Relaxed structures from a DFT study of interstitial N at the basal ⟨a⟩ edge dislocation in Ru (P63/mmc)

They can include metastable forms and reference structures, such as a clean host or a free molecule. Learned potentials proposed many of the starting structures, and made any amorphous part.

The defect in the dipole's cell (NRu744), relaxed in PBEsol with the first 494 atoms held:
745
Lattice="41.8698 0 0 0.0729 25.5336 2.3305 0 0 9.3219" pbc="T T T"
Ru 9.901 5.577 0.554
Ru 4.471 1.298 0.74
Ru 15.733 1.311 0.733
Ru 7.262 1.406 0.698
Ru 10.095 1.443 0.69
Ru 12.938 1.419 0.696
Ru 4.173 5.471 0.749
Ru 16.022 5.474 0.738
Ru 7.103 5.578 0.681
Ru 13.245 5.621 0.669
Ru 40.768 1.008 0.784
Ru 1.676 1.15 0.764
Ru 18.534 1.159 0.763
Ru 35.134 4.976 0.785
Ru 24.264 5.072 0.781
Ru 37.849 5.077 0.781
Ru 21.541 5.201 0.775
Ru 40.57 5.202 0.775
Ru 1.43 5.335 0.768
Ru 18.815 5.339 0.767
Ru 8.628 3.496 1.405
Ru 11.547 3.532 1.365
Ru 0.19 3.17 1.537
Ru 20.036 3.173 1.536
Ru 2.963 3.311 1.514
Ru 17.249 3.324 1.504
Ru 5.788 3.47 1.456
Ru 14.428 3.473 1.461
Ru 31.063 7.032 1.546
Ru 25.691 7.139 1.548
Ru 28.376 7.061 1.546
Ru 33.751 7.065 1.547
Ru 36.436 7.144 1.549
Ru 36.339 11.405 1.531
Ru 23.187 11.537 1.545
Ru 38.963 11.541 1.546
Ru 39.3 3.033 1.553
Ru 23.013 7.254 1.551
Ru 39.115 7.257 1.551
Ru 20.35 7.39 1.56
Ru 41.782 7.389 1.557
Ru 2.553 7.53 1.575
Ru 17.712 7.539 1.58
Ru 5.15 7.698 1.622
Ru 15.136 7.723 1.636
Ru 20.576 11.691 1.563
Ru 41.578 11.687 1.561
Ru 2.316 11.837 1.58
Ru 17.971 11.848 1.583
Ru 4.92 11.984 1.602
Ru 15.368 11.998 1.605
Ru 7.533 12.089 1.621
Ru 10.146 12.115 1.636
Ru 12.755 12.094 1.623
Ru 41.43 16 1.55
Ru 2.19 16.139 1.56
Ru 18.112 16.15 1.561
Ru 4.835 16.262 1.568
Ru 7.493 16.35 1.574
Ru 15.468 16.273 1.569
Ru 10.153 16.38 1.577
Ru 12.812 16.356 1.575
Ru 7.663 7.888 1.708
Ru 12.62 7.874 1.74
Ru 10.159 7.818 1.769
Ru 11.422 5.6 2.842
Ru 8.68 5.588 2.918
Ru 8.665 1.425 3.028
Ru 11.523 1.447 3.008
Ru 14.332 1.374 3.049
Ru 5.598 5.536 3.048
Ru 39.378 0.937 3.123
Ru 0.287 1.079 3.105
Ru 19.927 1.083 3.104
Ru 3.072 1.224 3.084
Ru 17.135 1.235 3.081
Ru 5.876 1.366 3.051
Ru 33.775 4.941 3.117
Ru 25.622 5.018 3.114
Ru 36.492 5.023 3.114
Ru 22.904 5.135 3.109
Ru 39.209 5.138 3.109
Ru 0.062 5.268 3.103
Ru 20.179 5.269 3.102
Ru 2.804 5.402 3.094
Ru 17.424 5.408 3.087
Ru 14.637 5.551 3.055
Ru 28.409 9.181 3.082
Ru 31.069 9.156 3.08
Ru 33.728 9.185 3.083
Ru 25.753 9.265 3.088
Ru 36.386 9.271 3.089
Ru 23.11 9.389 3.096
Ru 39.031 9.393 3.096
Ru 20.483 9.535 3.108
Ru 41.662 9.532 3.106
Ru 2.405 9.682 3.123
Ru 17.877 9.694 3.126
Ru 38.906 13.695 3.076
Ru 20.646 13.848 3.094
Ru 41.514 13.845 3.095
Ru 2.259 13.991 3.11
Ru 18.035 14.002 3.112
Ru 4.883 14.128 3.126
Ru 15.413 14.139 3.127
Ru 7.516 14.218 3.138
Ru 12.781 14.225 3.141
Ru 10.149 14.255 3.145
Ru 41.309 18.143 3.099
Ru 2.106 18.274 3.105
Ru 18.208 18.285 3.106
Ru 4.784 18.389 3.108
Ru 15.529 18.399 3.109
Ru 7.47 18.469 3.11
Ru 10.157 18.503 3.111
Ru 12.845 18.476 3.11
Ru 41.029 22.362 3.119
Ru 1.918 22.499 3.104
Ru 18.419 22.509 3.104
Ru 4.67 22.621 3.091
Ru 15.664 22.633 3.09
Ru 7.418 22.709 3.08
Ru 10.166 22.745 3.076
Ru 12.916 22.717 3.08
Ru 4.992 9.849 3.151
Ru 15.295 9.866 3.158
Ru 7.577 9.971 3.202
Ru 10.145 9.992 3.228
Ru 12.716 9.982 3.209
Ru 10.095 3.496 3.707
Ru 12.965 3.523 3.729
Ru 4.374 3.387 3.818
Ru 15.847 3.402 3.819
Ru 7.219 3.535 3.766
Ru 6.004 24.78 3.836
Ru 14.339 24.794 3.835
Ru 8.776 24.852 3.818
Ru 11.563 24.857 3.816
Ru 37.924 2.969 3.89
Ru 21.42 3.101 3.875
Ru 40.679 3.101 3.876
Ru 1.574 3.241 3.858
Ru 18.645 3.248 3.851
Ru 29.719 7.038 3.877
Ru 32.407 7.041 3.877
Ru 27.032 7.095 3.877
Ru 35.094 7.098 3.878
Ru 24.351 7.192 3.88
Ru 37.776 7.198 3.88
Ru 21.679 7.32 3.885
Ru 40.451 7.322 3.884
Ru 1.236 7.458 3.894
Ru 19.028 7.463 3.896
Ru 3.858 7.61 3.922
Ru 16.419 7.627 3.931
Ru 35.023 11.35 3.854
Ru 37.652 11.47 3.869
Ru 21.881 11.614 3.884
Ru 40.271 11.614 3.884
Ru 1.012 11.762 3.901
Ru 19.273 11.769 3.903
Ru 3.618 11.914 3.922
Ru 16.671 11.926 3.925
Ru 6.225 12.043 3.942
Ru 14.065 12.057 3.946
Ru 40.121 15.926 3.873
Ru 0.873 16.07 3.886
Ru 19.427 16.079 3.886
Ru 3.511 16.205 3.895
Ru 16.792 16.215 3.895
Ru 6.163 16.311 3.901
Ru 14.141 16.321 3.902
Ru 8.823 16.374 3.906
Ru 11.482 16.376 3.906
Ru 0.649 20.329 3.881
Ru 3.369 20.455 3.876
Ru 16.955 20.466 3.876
Ru 6.086 20.557 3.871
Ru 8.803 20.618 3.868
Ru 11.521 20.618 3.868
Ru 14.239 20.567 3.871
Ru 39.541 24.381 3.892
Ru 0.451 24.524 3.873
Ru 3.228 24.663 3.855
Ru 17.116 24.674 3.852
Ru 6.408 7.809 3.983
Ru 13.884 7.835 4.021
Ru 8.841 12.116 3.961
Ru 11.449 12.112 3.962
Ru 8.9 7.882 4.086
Ru 11.399 7.853 4.086
Ru 10.269 5.571 5.209
Ru 13.051 5.58 5.301
Ru 40.768 1.008 5.445
Ru 1.677 1.151 5.426
Ru 18.533 1.158 5.423
Ru 4.471 1.296 5.399
Ru 15.732 1.314 5.398
Ru 7.263 1.408 5.362
Ru 10.099 1.441 5.35
Ru 12.938 1.415 5.354
Ru 35.133 4.976 5.447
Ru 24.264 5.072 5.442
Ru 37.85 5.078 5.442
Ru 21.542 5.2 5.436
Ru 40.57 5.203 5.437
Ru 1.424 5.335 5.429
Ru 18.805 5.34 5.428
Ru 4.2 5.466 5.408
Ru 16.055 5.485 5.403
Ru 6.974 5.611 5.356
Ru 27.08 9.217 5.416
Ru 29.738 9.161 5.411
Ru 32.398 9.161 5.412
Ru 35.058 9.222 5.416
Ru 24.429 9.324 5.422
Ru 37.711 9.328 5.423
Ru 21.794 9.461 5.431
Ru 40.349 9.462 5.431
Ru 1.101 9.605 5.444
Ru 19.177 9.613 5.447
Ru 40.21 13.77 5.416
Ru 0.951 13.918 5.433
Ru 19.341 13.926 5.434
Ru 3.57 14.062 5.449
Ru 39.986 18.074 5.423
Ru 0.77 18.21 5.434
Ru 3.444 18.335 5.437
Ru 16.87 18.346 5.438
Ru 6.126 18.435 5.439
Ru 14.188 18.442 5.44
Ru 8.813 18.493 5.441
Ru 11.502 18.498 5.441
Ru 0.54 22.431 5.442
Ru 3.295 22.563 5.428
Ru 17.041 22.574 5.428
Ru 6.044 22.671 5.416
Ru 8.793 22.734 5.408
Ru 11.54 22.739 5.406
Ru 14.29 22.681 5.415
Ru 3.703 9.761 5.466
Ru 16.585 9.782 5.469
Ru 6.28 9.925 5.505
Ru 14.003 9.938 5.516
Ru 16.725 14.076 5.45
Ru 6.198 14.183 5.463
Ru 8.833 14.246 5.474
Ru 14.098 14.19 5.466
Ru 11.465 14.251 5.474
Ru 8.864 9.995 5.552
Ru 11.425 9.997 5.553
Ru 8.654 3.524 6.037
Ru 5.778 3.46 6.131
Ru 11.563 3.492 6.06
Ru 14.411 3.491 6.104
Ru 10.173 24.868 6.145
Ru 39.301 3.033 6.214
Ru 0.189 3.17 6.199
Ru 20.034 3.174 6.195
Ru 2.968 3.313 6.171
Ru 17.253 3.323 6.17
Ru 31.063 7.032 6.207
Ru 25.691 7.139 6.209
Ru 28.375 7.061 6.207
Ru 33.75 7.065 6.208
Ru 36.436 7.144 6.209
Ru 23.013 7.254 6.212
Ru 39.115 7.258 6.212
Ru 20.35 7.39 6.219
Ru 41.782 7.389 6.219
Ru 2.556 7.528 6.234
Ru 17.717 7.541 6.242
Ru 36.338 11.404 6.192
Ru 23.187 11.538 6.206
Ru 38.963 11.541 6.207
Ru 20.576 11.691 6.224
Ru 41.578 11.687 6.222
Ru 2.316 11.837 6.241
Ru 17.971 11.849 6.244
Ru 41.43 15.999 6.211
Ru 2.19 16.139 6.221
Ru 18.112 16.15 6.222
Ru 4.835 16.262 6.229
Ru 7.493 16.349 6.235
Ru 15.468 16.273 6.23
Ru 10.152 16.38 6.238
Ru 12.812 16.356 6.235
Ru 41.158 20.264 6.215
Ru 2.01 20.394 6.209
Ru 18.316 20.404 6.209
Ru 4.727 20.509 6.204
Ru 15.597 20.52 6.204
Ru 7.445 20.594 6.2
Ru 10.162 20.626 6.198
Ru 12.879 20.6 6.2
Ru 40.931 24.453 6.213
Ru 1.84 24.595 6.194
Ru 18.507 24.604 6.193
Ru 4.617 24.726 6.174
Ru 15.727 24.736 6.174
Ru 7.388 24.823 6.159
Ru 12.949 24.831 6.153
Ru 5.148 7.696 6.282
Ru 15.139 7.734 6.302
Ru 4.92 11.984 6.263
Ru 15.369 11.998 6.266
Ru 7.533 12.088 6.28
Ru 10.145 12.115 6.297
Ru 12.755 12.094 6.286
Ru 10.139 7.82 6.431
Ru 7.669 7.877 6.381
Ru 12.633 7.89 6.387
Ru 8.727 5.606 7.514
Ru 11.46 5.591 7.553
Ru 3.073 1.223 7.745
Ru 17.135 1.237 7.741
Ru 5.872 1.363 7.715
Ru 8.673 1.441 7.674
Ru 11.529 1.432 7.689
Ru 14.325 1.382 7.705
Ru 5.578 5.539 7.727
Ru 14.614 5.551 7.693
Ru 28.409 9.181 7.743
Ru 31.068 9.156 7.74
Ru 33.728 9.184 7.744
Ru 25.753 9.266 7.749
Ru 38.906 13.695 7.737
Ru 7.418 22.709 7.742
Ru 10.167 22.744 7.737
Ru 12.915 22.716 7.74
Ru 39.378 0.937 7.785
Ru 0.286 1.079 7.766
Ru 19.926 1.083 7.765
Ru 33.775 4.941 7.779
Ru 25.622 5.018 7.775
Ru 36.492 5.023 7.775
Ru 22.904 5.135 7.77
Ru 39.209 5.138 7.77
Ru 0.06 5.268 7.764
Ru 20.178 5.269 7.763
Ru 2.807 5.401 7.752
Ru 17.427 5.41 7.752
Ru 36.386 9.271 7.75
Ru 23.109 9.389 7.757
Ru 39.031 9.393 7.757
Ru 20.483 9.535 7.768
Ru 41.662 9.532 7.768
Ru 2.405 9.682 7.783
Ru 17.878 9.694 7.788
Ru 4.992 9.846 7.812
Ru 15.296 9.871 7.82
Ru 20.646 13.849 7.755
Ru 41.515 13.844 7.756
Ru 2.259 13.991 7.771
Ru 18.035 14.002 7.772
Ru 4.883 14.127 7.786
Ru 15.413 14.14 7.789
Ru 7.516 14.219 7.8
Ru 12.781 14.225 7.801
Ru 10.149 14.255 7.806
Ru 41.309 18.143 7.761
Ru 2.105 18.275 7.767
Ru 18.207 18.285 7.767
Ru 4.785 18.389 7.769
Ru 15.53 18.399 7.77
Ru 7.469 18.47 7.771
Ru 10.158 18.503 7.772
Ru 12.845 18.476 7.771
Ru 41.028 22.362 7.781
Ru 1.919 22.499 7.765
Ru 18.419 22.508 7.765
Ru 4.671 22.622 7.751
Ru 15.664 22.633 7.752
Ru 7.572 9.978 7.861
Ru 10.147 9.992 7.889
Ru 12.711 9.979 7.872
Ru 7.233 3.523 8.403
Ru 10.09 3.501 8.373
Ru 12.978 3.547 8.415
Ru 21.419 3.101 8.536
Ru 40.678 3.101 8.538
Ru 1.576 3.241 8.517
Ru 18.647 3.249 8.515
Ru 4.365 3.387 8.488
Ru 15.836 3.402 8.469
Ru 29.719 7.039 8.538
Ru 32.407 7.04 8.538
Ru 27.032 7.094 8.539
Ru 35.094 7.1 8.539
Ru 24.351 7.193 8.541
Ru 37.776 7.197 8.541
Ru 21.679 7.32 8.545
Ru 40.451 7.322 8.545
Ru 35.023 11.352 8.515
Ru 37.652 11.469 8.53
Ru 21.881 11.613 8.545
Ru 40.271 11.614 8.545
Ru 40.12 15.926 8.534
Ru 0.873 16.071 8.547
Ru 19.428 16.078 8.547
Ru 0.649 20.33 8.542
Ru 3.37 20.455 8.537
Ru 16.956 20.466 8.537
Ru 6.086 20.557 8.532
Ru 8.803 20.615 8.529
Ru 11.521 20.622 8.529
Ru 14.238 20.566 8.532
Ru 0.45 24.524 8.534
Ru 3.229 24.663 8.515
Ru 17.116 24.675 8.513
Ru 6.003 24.781 8.498
Ru 8.778 24.85 8.479
Ru 14.338 24.793 8.495
Ru 11.565 24.858 8.479
Ru 37.923 2.969 8.551
Ru 1.237 7.458 8.554
Ru 19.03 7.463 8.559
Ru 3.858 7.607 8.583
Ru 16.42 7.631 8.595
Ru 1.012 11.762 8.562
Ru 19.273 11.769 8.564
Ru 3.618 11.912 8.583
Ru 16.671 11.928 8.587
Ru 6.224 12.047 8.604
Ru 8.841 12.112 8.62
Ru 11.449 12.118 8.625
Ru 14.064 12.053 8.607
Ru 3.511 16.204 8.556
Ru 16.792 16.216 8.557
Ru 6.163 16.312 8.562
Ru 14.141 16.32 8.564
Ru 8.823 16.373 8.567
Ru 11.483 16.377 8.567
Ru 39.541 24.382 8.554
Ru 6.411 7.811 8.66
Ru 13.888 7.837 8.66
Ru 8.905 7.877 8.739
Ru 11.405 7.865 8.753
Ru 27.08 9.218 10.076
Ru 29.738 9.159 10.072
Ru 32.398 9.162 10.073
Ru 35.058 9.221 10.077
Ru 24.429 9.323 10.083
Ru 37.71 9.328 10.084
Ru 21.794 9.461 10.093
Ru 40.349 9.461 10.092
Ru 1.102 9.605 10.105
Ru 19.177 9.613 10.107
Ru 3.701 9.763 10.126
Ru 16.581 9.779 10.133
Ru 40.21 13.77 10.077
Ru 0.951 13.918 10.094
Ru 19.341 13.926 10.095
Ru 3.57 14.063 10.11
Ru 16.725 14.075 10.112
Ru 6.198 14.181 10.124
Ru 8.833 14.248 10.134
Ru 11.465 14.249 10.136
Ru 14.098 14.192 10.126
Ru 39.985 18.074 10.086
Ru 0.77 18.21 10.094
Ru 3.444 18.335 10.098
Ru 16.87 18.346 10.099
Ru 6.126 18.434 10.101
Ru 14.188 18.444 10.101
Ru 8.813 18.495 10.102
Ru 11.502 18.497 10.102
Ru 0.54 22.431 10.102
Ru 3.295 22.563 10.089
Ru 17.041 22.575 10.089
Ru 6.044 22.671 10.077
Ru 8.793 22.735 10.068
Ru 11.541 22.739 10.069
Ru 14.289 22.68 10.076
Ru 6.283 9.923 10.167
Ru 14.004 9.938 10.177
Ru 8.863 10.001 10.21
Ru 11.424 9.991 10.218
Ru 4.617 24.724 10.837
Ru 15.725 24.739 10.833
Ru 7.392 24.823 10.816
Ru 12.953 24.833 10.817
Ru 10.167 24.869 10.807
Ru 41.159 20.264 10.876
Ru 2.01 20.394 10.87
Ru 18.316 20.404 10.87
Ru 4.728 20.509 10.865
Ru 15.597 20.52 10.865
Ru 7.445 20.593 10.861
Ru 10.162 20.626 10.859
Ru 12.88 20.6 10.861
Ru 40.932 24.453 10.874
Ru 1.84 24.595 10.855
Ru 18.506 24.604 10.854
Ru 29.661 0.645 0.815
Ru 26.892 0.731 0.811
Ru 32.448 0.675 0.823
Ru 35.225 0.762 0.812
Ru 24.101 0.866 0.795
Ru 37.997 0.877 0.799
Ru 21.318 1.012 0.781
Ru 29.699 4.909 0.784
Ru 32.415 4.914 0.786
Ru 26.985 4.965 0.783
Ru 22.801 3.032 1.549
Ru 28.436 11.304 1.522
Ru 31.072 11.272 1.518
Ru 33.708 11.311 1.523
Ru 25.805 11.398 1.533
Ru 28.49 15.537 1.476
Ru 31.075 15.506 1.464
Ru 33.645 15.555 1.49
Ru 25.919 15.673 1.513
Ru 36.22 15.701 1.519
Ru 23.338 15.845 1.537
Ru 38.814 15.853 1.539
Ru 28.312 2.805 1.569
Ru 31.05 2.779 1.571
Ru 33.8 2.825 1.569
Ru 25.56 2.901 1.56
Ru 36.551 2.917 1.563
Ru 20.735 16.003 1.551
Ru 31.034 17.662 2.92
Ru 28.458 13.433 3.049
Ru 31.074 13.4 3.041
Ru 33.689 13.443 3.05
Ru 28.595 17.652 2.959
Ru 33.536 17.658 3.005
Ru 26.073 17.813 3.034
Ru 28.279 0.682 3.142
Ru 33.835 0.715 3.148
Ru 25.498 0.794 3.133
Ru 36.611 0.818 3.134
Ru 22.709 0.94 3.118
Ru 28.342 4.931 3.114
Ru 31.056 4.903 3.115
Ru 25.848 13.536 3.058
Ru 36.299 13.553 3.061
Ru 23.248 13.69 3.078
Ru 36.056 17.856 3.058
Ru 23.497 18.001 3.082
Ru 38.666 18.003 3.087
Ru 20.865 18.148 3.098
Ru 23.943 22.223 3.133
Ru 38.276 22.226 3.134
Ru 21.173 22.369 3.115
Ru 31.055 0.65 3.151
Ru 32.669 21.998 3.206
Ru 26.764 22.06 3.175
Ru 35.484 22.091 3.177
Ru 29.703 21.953 3.281
Ru 29.754 11.277 3.849
Ru 32.389 11.283 3.85
Ru 29.788 15.52 3.787
Ru 32.353 15.521 3.801
Ru 27.206 15.586 3.822
Ru 34.934 15.618 3.837
Ru 26.935 2.847 3.894
Ru 29.682 2.784 3.903
Ru 32.425 2.795 3.902
Ru 35.176 2.866 3.896
Ru 24.182 2.963 3.884
Ru 27.121 11.34 3.857
Ru 24.494 11.462 3.869
Ru 24.632 15.76 3.857
Ru 37.515 15.778 3.861
Ru 22.04 15.926 3.875
Ru 25.143 20.062 3.897
Ru 37.077 20.067 3.901
Ru 22.386 20.201 3.887
Ru 39.803 20.196 3.889
Ru 19.67 20.339 3.881
Ru 28.301 24.068 3.948
Ru 31.145 24.063 3.937
Ru 33.978 24.132 3.935
Ru 25.478 24.229 3.902
Ru 36.769 24.251 3.907
Ru 22.678 24.386 3.885
Ru 19.896 24.533 3.87
Ru 27.917 19.901 3.964
Ru 34.238 19.961 3.967
Ru 31.447 19.917 4.053
Ru 29.794 17.639 5.275
Ru 32.287 17.623 5.293
Ru 27.321 17.7 5.331
Ru 21.316 1.013 5.442
Ru 29.699 4.908 5.446
Ru 32.414 4.916 5.447
Ru 26.984 4.968 5.444
Ru 29.765 13.407 5.369
Ru 32.381 13.412 5.374
Ru 27.15 13.474 5.383
Ru 34.995 13.491 5.386
Ru 24.547 13.61 5.398
Ru 37.601 13.624 5.401
Ru 21.947 13.77 5.417
Ru 34.788 17.747 5.357
Ru 24.789 17.915 5.396
Ru 37.359 17.932 5.407
Ru 22.181 18.076 5.422
Ru 19.537 18.217 5.433
Ru 19.792 22.441 5.438
Ru 29.666 0.648 5.483
Ru 26.884 0.732 5.466
Ru 32.447 0.676 5.484
Ru 35.226 0.766 5.471
Ru 24.101 0.867 5.457
Ru 37.998 0.877 5.46
Ru 34.067 22.032 5.534
Ru 25.337 22.146 5.474
Ru 36.885 22.16 5.477
Ru 22.558 22.296 5.454
Ru 39.656 22.294 5.456
Ru 28.26 21.945 5.567
Ru 31.181 22.007 5.567
Ru 28.495 15.546 6.127
Ru 31.065 15.515 6.117
Ru 28.309 2.803 6.23
Ru 31.053 2.777 6.235
Ru 33.8 2.826 6.23
Ru 25.56 2.902 6.22
Ru 36.552 2.917 6.224
Ru 22.801 3.032 6.211
Ru 28.437 11.307 6.182
Ru 31.071 11.274 6.179
Ru 33.707 11.312 6.184
Ru 25.806 11.396 6.194
Ru 33.641 15.561 6.152
Ru 25.917 15.668 6.176
Ru 36.223 15.699 6.183
Ru 23.339 15.846 6.197
Ru 38.813 15.853 6.199
Ru 20.734 16.003 6.212
Ru 26.499 19.984 6.248
Ru 35.702 20.001 6.245
Ru 23.76 20.131 6.22
Ru 38.436 20.133 6.224
Ru 21.024 20.271 6.212
Ru 26.896 24.143 6.239
Ru 35.375 24.192 6.248
Ru 24.073 24.314 6.223
Ru 38.159 24.319 6.23
Ru 21.287 24.46 6.208
Ru 29.942 19.892 6.341
Ru 32.704 19.956 6.343
Ru 29.715 24.083 6.268
Ru 32.569 24.094 6.27
Ru 28.592 17.633 7.607
Ru 31.024 17.631 7.605
Ru 33.523 17.687 7.638
Ru 28.456 13.432 7.706
Ru 31.074 13.406 7.7
Ru 33.69 13.441 7.71
Ru 25.848 13.54 7.721
Ru 36.298 13.557 7.724
Ru 23.249 13.69 7.738
Ru 26.076 17.846 7.698
Ru 36.06 17.858 7.721
Ru 23.493 17.997 7.74
Ru 31.054 0.645 7.816
Ru 28.278 0.673 7.806
Ru 33.838 0.717 7.809
Ru 25.495 0.797 7.797
Ru 36.611 0.816 7.797
Ru 22.71 0.939 7.78
Ru 28.342 4.93 7.775
Ru 31.056 4.906 7.776
Ru 38.663 18.003 7.751
Ru 20.863 18.148 7.759
Ru 26.698 22.069 7.814
Ru 35.495 22.099 7.824
Ru 23.942 22.229 7.797
Ru 38.276 22.227 7.798
Ru 21.167 22.37 7.775
Ru 29.708 21.97 7.916
Ru 32.687 22.013 7.889
Ru 29.783 15.507 8.449
Ru 24.181 2.964 8.546
Ru 27.12 11.34 8.517
Ru 29.754 11.28 8.509
Ru 32.389 11.281 8.509
Ru 24.494 11.462 8.53
Ru 32.359 15.522 8.458
Ru 27.206 15.601 8.481
Ru 34.93 15.629 8.498
Ru 24.633 15.762 8.518
Ru 37.514 15.778 8.523
Ru 22.041 15.926 8.536
Ru 27.855 19.885 8.539
Ru 22.38 20.202 8.546
Ru 19.669 20.338 8.542
Ru 22.674 24.387 8.547
Ru 19.895 24.533 8.53
Ru 26.938 2.847 8.555
Ru 29.681 2.78 8.562
Ru 32.424 2.794 8.562
Ru 35.176 2.866 8.558
Ru 34.334 19.945 8.595
Ru 25.092 20.055 8.568
Ru 37.072 20.072 8.566
Ru 39.807 20.195 8.55
Ru 28.277 24.094 8.584
Ru 31.158 24.058 8.609
Ru 33.985 24.146 8.589
Ru 25.472 24.24 8.564
Ru 36.771 24.255 8.569
Ru 31.403 19.891 8.717
N 29.596 20.425 9.259
Ru 32.279 17.632 9.942
Ru 29.767 13.4 10.033
Ru 32.382 13.41 10.034
Ru 27.151 13.473 10.041
Ru 34.995 13.491 10.045
Ru 29.82 17.562 9.954
Ru 27.33 17.705 10.008
Ru 34.788 17.765 10.029
Ru 24.548 13.61 10.059
Ru 37.6 13.624 10.062
Ru 21.947 13.769 10.078
Ru 24.788 17.911 10.056
Ru 37.355 17.933 10.07
Ru 22.182 18.076 10.085
Ru 19.536 18.217 10.094
Ru 25.36 22.144 10.141
Ru 36.891 22.16 10.143
Ru 22.548 22.296 10.113
Ru 39.658 22.295 10.116
Ru 19.793 22.442 10.1
Ru 28.121 21.994 10.19
Ru 34.072 22.037 10.174
Ru 31.286 21.993 10.265
Ru 26.496 19.972 10.926
Ru 35.666 20.018 10.912
Ru 23.763 20.134 10.881
Ru 38.45 20.131 10.886
Ru 21.024 20.27 10.875
Ru 29.713 24.029 10.936
Ru 32.582 24.1 10.934
Ru 26.888 24.155 10.911
Ru 35.372 24.189 10.911
Ru 24.075 24.307 10.883
Ru 38.162 24.318 10.892
Ru 21.286 24.46 10.87
Ru 32.931 19.888 10.993
Ru 29.635 19.897 11.13
